Relaxed surfaces of Sm3RuGa3 (Cmcm)

Miller indices refer to the conventional cell with roughly a = 4.3 Å, b = 10.8 Å, c = 13.8 Å. A slab's termination, or an adsorbate's site, needn't be the most stable one. Unless it was free, the lattice is the bulk crystal's, which may come from another functional.

A (112) slab (24 Ga, 8 Ru and 24 Sm atoms), relaxed in r2SCAN+rVV10:
56
Lattice="5.8061 0 0 2.8507 15.9179 0 0 0 28.9028" pbc="T T F"
Sm 4.27 1.28 7.871
Sm 1.362 3.562 8.037
Ga 5.661 14.585 8.15
Ru 1.575 0.856 8.64
Ga 2.63 6.272 8.754
Ga 4.435 4.268 9.318
Sm 2.833 14.196 9.318
Ga 5.988 12.408 9.467
Sm 2.897 10.307 9.637
Ga 2.862 2.408 10.266
Ru 1.736 7.983 10.253
Ga 5.855 10.024 10.49
Sm 5.814 1.678 11.085
Sm 4.446 7.413 11.072
Sm 5.748 15.379 11.117
Sm 1.472 5.195 11.272
Ga 4.3 12.595 11.392
Ga 4.434 4.463 11.973
Ru 3.027 14.783 12.097
Sm 7.263 12.315 12.505
Ga 4.408 10.433 12.733
Ga 2.943 2.511 12.796
Sm 7.327 8.615 13.013
Ru 5.762 6.083 13.506
Ga 1.443 0.573 13.564
Ga 4.452 8.235 14.078
Sm 4.349 13.498 14.413
Sm 7.251 15.738 14.417
Sm 5.891 3.327 14.486
Sm 2.987 5.568 14.49
Ga 2.884 10.831 14.824
Ga 3.042 2.575 15.339
Ru 7.38 12.983 15.397
Sm 5.815 10.451 15.89
Ga 1.542 0.637 16.107
Ga 2.929 8.632 16.169
Sm 5.879 6.751 16.398
Ru 4.309 4.283 16.806
Ga 2.902 14.603 16.93
Ga 3.036 6.471 17.511
Sm 5.864 13.87 17.631
Sm 4.477 1.47 17.818
Sm 1.588 3.687 17.786
Sm 2.89 11.653 17.831
Ga 7.287 9.042 18.413
Ga 1.624 0.739 18.636
Ru 5.6 11.083 18.65
Sm 4.439 8.759 19.266
Ga 1.349 6.658 19.435
Sm 4.503 4.869 19.585
Ga 2.901 14.798 19.585
Ga 4.706 12.794 20.148
Ru 2.91 2.292 20.263
Ga 1.675 4.48 20.752
Sm 5.974 15.503 20.865
Sm 6.021 1.868 21.032

A (121) slab (42 Ga, 14 Ru and 42 Sm atoms), relaxed in r2SCAN+rVV10:
98
Lattice="13.5829 0 0 2.4371 14.3497 0 0 0 26.6015" pbc="T T F"
Sm 3.514 2.49 7.653
Ga 4.058 13.701 7.99
Sm 6.244 4.602 8.246
Sm 8.075 11.197 8.544
Ga 3.432 5.673 8.591
Ga 7.865 7.363 8.623
Ga 5.103 11.516 8.65
Sm 12.156 0.126 8.748
Ru 1.372 1.684 8.68
Ga 11.67 13.172 8.832
Ga 1.304 4.171 9.064
Ga 10.546 7.041 9.173
Sm 13.582 7.05 9.219
Ru 6.396 9.332 9.185
Sm 8.672 1.906 9.306
Sm 3.367 8.984 9.353
Ru 5.798 1.978 9.515
Sm 11.838 3.878 9.633
Ga 9.281 13.916 9.669
Sm 13.622 10.959 10.048
Ga 8.839 5.231 10.092
Ga 10.7 11.147 10.129
Ga 3.163 12.472 10.184
Sm 6.193 14.267 10.182
Ru 11.89 8.742 10.686
Sm 5.675 6.834 10.81
Ru 11.166 1.517 10.934
Ga 2.583 6.426 10.87
Sm 3.79 3.469 11.048
Ga 6.846 3.801 10.974
Sm 8.805 8.865 11.021
Sm 0.765 1.536 11.219
Ga 14.829 13.557 11.53
Sm 5.663 10.619 11.61
Ga 14.242 4.95 11.685
Ga 8.792 12.183 11.688
Ga 2.602 10.673 11.831
Sm 11.758 13.724 11.922
Sm 11.24 6.376 12.194
Ru 3.672 8.35 12.167
Sm 6.248 1.19 12.421
Ga 12.339 3.397 12.498
Ga 8.209 6.144 12.496
Sm 14.258 8.353 12.467
Sm 9.345 3.162 12.715
Ru 3.278 1.09 12.805
Sm 11.235 10.302 13.105
Ga 6.84 13.133 13.058
Ga 6.272 4.587 13.301
Ga 14.282 11.761 13.301
Ga 8.14 10.39 13.543
Sm 3.746 13.221 13.497
Ru 9.266 8.083 13.796
Sm 3.198 6.011 13.887
Sm 11.868 0.821 14.135
Ga 4.334 3.029 14.105
Ga 13.787 5.776 14.104
Sm 6.296 7.984 14.18
Ru 8.871 0.823 14.434
Sm 1.303 2.797 14.407
Sm 3.223 9.798 14.679
Ga 12.378 12.85 14.77
Ga 11.884 4.223 14.916
Ga 6.188 11.34 14.913
Sm 9.318 12.904 14.992
Ga 13.735 9.966 15.072
Sm 11.779 7.637 15.383
Sm 3.738 0.308 15.581
Ga 5.698 5.372 15.628
Sm 8.753 5.704 15.553
Ga 9.96 2.747 15.731
Ru 1.377 7.656 15.668
Sm 6.868 2.339 15.791
Ru 0.653 0.431 15.915
Sm 8.787 9.256 16.42
Ga 11.818 11.051 16.418
Ga 3.705 3.942 16.509
Ga 4.28 12.375 16.472
Sm 14.941 12.564 16.554
Ga 5.699 9.607 16.932
Sm 14.288 5.295 16.969
Ru 6.745 7.195 17.087
Sm 9.176 0.189 17.248
Sm 3.871 7.267 17.295
Ga 1.998 2.132 17.428
Sm 12.544 2.123 17.382
Ru 8.584 14.19 17.417
Ga 11.24 5.002 17.537
Ga 3.311 10.351 17.769
Ru 11.171 7.489 17.922
Sm 13.97 9.047 17.853
Ga 4.678 1.81 17.978
Ga 9.111 3.5 18.01
Ga 9.877 12.007 17.952
Sm 6.906 12.326 18.058
Sm 6.299 4.571 18.356
Ga 10.922 9.822 18.612
Sm 9.029 6.683 18.948

A (131) slab (48 Ga, 16 Ru and 48 Sm atoms), relaxed in r2SCAN+rVV10:
112
Lattice="14.5552 0 0 -3.4114 15.9879 0 0 0 26.089" pbc="T T F"
Ga -3.069 15.221 8.119
Sm 3.39 0.528 8.246
Sm 1.93 8.523 8.25
Ga 0.388 1.771 8.323
Ga -1.466 9.735 8.405
Sm -1.267 12.863 8.508
Sm 0.576 4.811 8.571
Ga 6.835 7.593 8.626
Ga 5.126 15.576 8.601
Ru 0.764 10.611 8.897
Ru 2.551 2.75 9.029
Ga 6.688 1.159 9.135
Sm 7.601 4.81 9.08
Sm 5.833 12.78 9.101
Ga 12.829 0.456 9.238
Ga 5.024 3.082 9.203
Ga 4.997 9.187 9.182
Ga 3.226 11.106 9.218
Sm 2.395 14.013 9.221
Sm 4.159 5.959 9.257
Ga 11.074 8.548 9.288
Sm 10.086 2.007 9.759
Sm 11.335 5.63 9.814
Sm 8.34 10.022 9.805
Sm 9.598 13.549 9.828
Ru 9.002 7.169 10.05
Ru 7.236 15.151 10.058
Ga 11.627 10.847 10.447
Ga 13.477 2.737 10.5
Ru 1.685 6.489 10.472
Ru -0.073 14.472 10.475
Sm -0.587 8.217 10.924
Sm 1.089 0.269 11.091
Ga 7.369 2.531 11.218
Ga -0.462 5.136 11.295
Ga 5.677 10.535 11.268
Sm 0.461 11.566 11.315
Ga -2.155 13.141 11.34
Sm 2.189 3.601 11.436
Ga 3.871 12.342 11.648
Sm 4.73 15.534 11.632
Sm 4.633 1.005 11.704
Ga 5.626 4.367 11.683
Sm 6.458 7.57 11.695
Sm 2.935 9 11.702
Ga 11.548 3.452 12.012
Ga 9.821 11.424 12.126
Ga 1.967 14.074 12.131
Ga 3.719 6.091 12.165
Sm 12.054 0.419 12.305
Sm 10.354 8.395 12.309
Sm 8.914 5.002 12.363
Sm 7.203 13 12.395
Ru 9.458 2.101 12.616
Ru 7.76 10.072 12.708
Ga 10.54 13.77 13.006
Ga 12.316 5.677 13.083
Ru 0.541 9.374 13.381
Ru 2.255 1.358 13.473
Sm 1.098 6.446 13.694
Sm -0.613 14.445 13.726
Sm -0.342 3.04 13.784
Sm -2.053 11.051 13.78
Ga 4.582 13.355 13.924
Ga 6.333 5.372 13.958
Ga -1.52 8.023 13.963
Ga 0.164 0.006 14.077
Sm 7.08 2.453 14.385
Ga 4.43 7.104 14.441
Sm 5.366 10.446 14.387
Sm 1.843 11.876 14.394
Ga 2.675 15.079 14.406
Sm 3.571 3.912 14.457
Ga 10.456 6.306 14.749
Sm 6.112 15.845 14.653
Sm 7.84 7.88 14.774
Ga 2.624 8.911 14.821
Ga 8.763 14.31 14.794
Ga 4.344 0.927 14.871
Sm 10.624 3.189 14.998
Sm 8.888 11.229 15.165
Ga 12.791 0.722 15.589
Ru 8.374 4.974 15.614
Ga 11.229 8.599 15.642
Ru 6.616 12.957 15.617
Ru 1.065 4.295 16.031
Ru -0.701 12.277 16.039
Sm 1.627 1.451 16.33
Sm 13.258 5.897 16.261
Sm -0.039 9.424 16.284
Sm 11.522 13.816 16.275
Ga 11.782 10.898 16.801
Sm 4.142 13.487 16.832
Ga 6.688 0.376 16.886
Ga 13.439 3.002 16.851
Sm 5.906 5.433 16.868
Ga 5.075 8.341 16.871
Ga 3.304 10.259 16.907
Ga 5.024 2.299 16.954
Sm 2.468 6.666 16.988
Sm 0.7 14.636 17.009
Ru 9.162 0.709 17.06
Ru 7.537 8.836 17.192
Ga 3.175 3.871 17.488
Ga 1.466 11.853 17.463
Sm 7.725 14.635 17.518
Sm 9.568 6.583 17.581
Ga 9.767 9.711 17.684
Ga 11.324 1.688 17.766
Sm 8.323 2.931 17.843
Sm 6.371 10.923 17.839
Ga 11.37 4.225 17.97

A (111) slab (36 Ga, 12 Ru and 36 Sm atoms), relaxed in r2SCAN+rVV10:
84
Lattice="11.6121 0 0 1.4253 14.4852 0 0 0 26.4888" pbc="T T F"
Ga 0.463 0.237 8.017
Sm 8.641 5.618 8.361
Sm 2.767 5.666 8.403
Ga 9.71 8.586 8.406
Ga 4.125 8.469 8.508
Sm 4.302 12.74 8.458
Sm 10.175 12.728 8.55
Sm 11.652 3.304 8.659
Sm 5.712 3.383 8.764
Ga 10.02 0.962 9.45
Ga 5.861 6.63 9.433
Ga 11.595 6.705 9.401
Ga 1.53 12.575 9.395
Ga 7.302 12.828 9.412
Ga 4.322 0.806 9.54
Ru 2.894 3.149 9.546
Ru 3.199 10.522 9.493
Ru 8.893 10.634 9.465
Ru 8.693 3.221 9.643
Sm 11.689 10.103 10.361
Sm 5.897 10.203 10.392
Sm 7.254 0.85 10.822
Ga 4.279 5.022 10.797
Ga 10.148 5.025 10.783
Sm 1.412 0.812 10.918
Sm 2.907 8.02 11.137
Sm 8.699 8.016 11.108
Ga 5.787 13.554 11.435
Ga 11.657 13.607 11.373
Sm 1.454 4.518 11.779
Sm 7.24 4.556 11.784
Ga 11.646 7.429 11.965
Ga 5.863 7.472 11.978
Sm 8.781 11.797 12.004
Sm 2.973 11.727 12.081
Sm 4.353 2.364 12.276
Sm 10.125 2.39 12.272
Ru 1.315 9.387 13.028
Ru 7.175 9.394 13.046
Ga 5.9 11.627 13.138
Ga 11.677 11.641 13.09
Ga 4.362 5.763 13.232
Ga 10.205 5.715 13.257
Ru 7.392 2.084 13.443
Ga 4.316 14.323 13.399
Ga 10.093 14.337 13.35
Ru 1.64 2.091 13.461
Sm 4.443 9.088 14.217
Sm 10.215 9.114 14.213
Sm 1.407 14.236 14.408
Ga 2.921 4.049 14.523
Ga 8.705 4.006 14.511
Sm 7.211 14.166 14.485
Sm 7.327 6.922 14.705
Sm 1.501 6.961 14.709
Ga 4.336 12.356 15.116
Ga 10.206 12.409 15.054
Sm 5.868 3.463 15.381
Sm 11.66 3.458 15.351
Sm 1.543 10.667 15.571
Ga 4.419 6.453 15.706
Ga 10.289 6.456 15.692
Sm 7.313 10.628 15.667
Sm 8.67 1.275 16.097
Sm 2.878 1.375 16.128
Ru 5.874 8.257 16.845
Ru 11.673 8.329 16.943
Ga 10.246 10.672 16.949
Ru 5.675 0.844 17.024
Ru 11.369 0.956 16.996
Ga 4.547 10.516 17.039
Ga 2.973 4.774 17.088
Ga 8.706 4.848 17.056
Ga 8.691 13.136 17.077
Ga 2.851 13.389 17.094
Sm 8.856 8.095 17.725
Sm 2.916 8.174 17.83
Sm 5.818 13.236 17.939
Ga 10.443 3.009 17.981
Sm 11.691 13.223 18.031
Ga 4.858 2.892 18.083
Sm 11.801 5.812 18.086
Sm 5.926 5.86 18.127
Ga 2.493 11.242 18.471
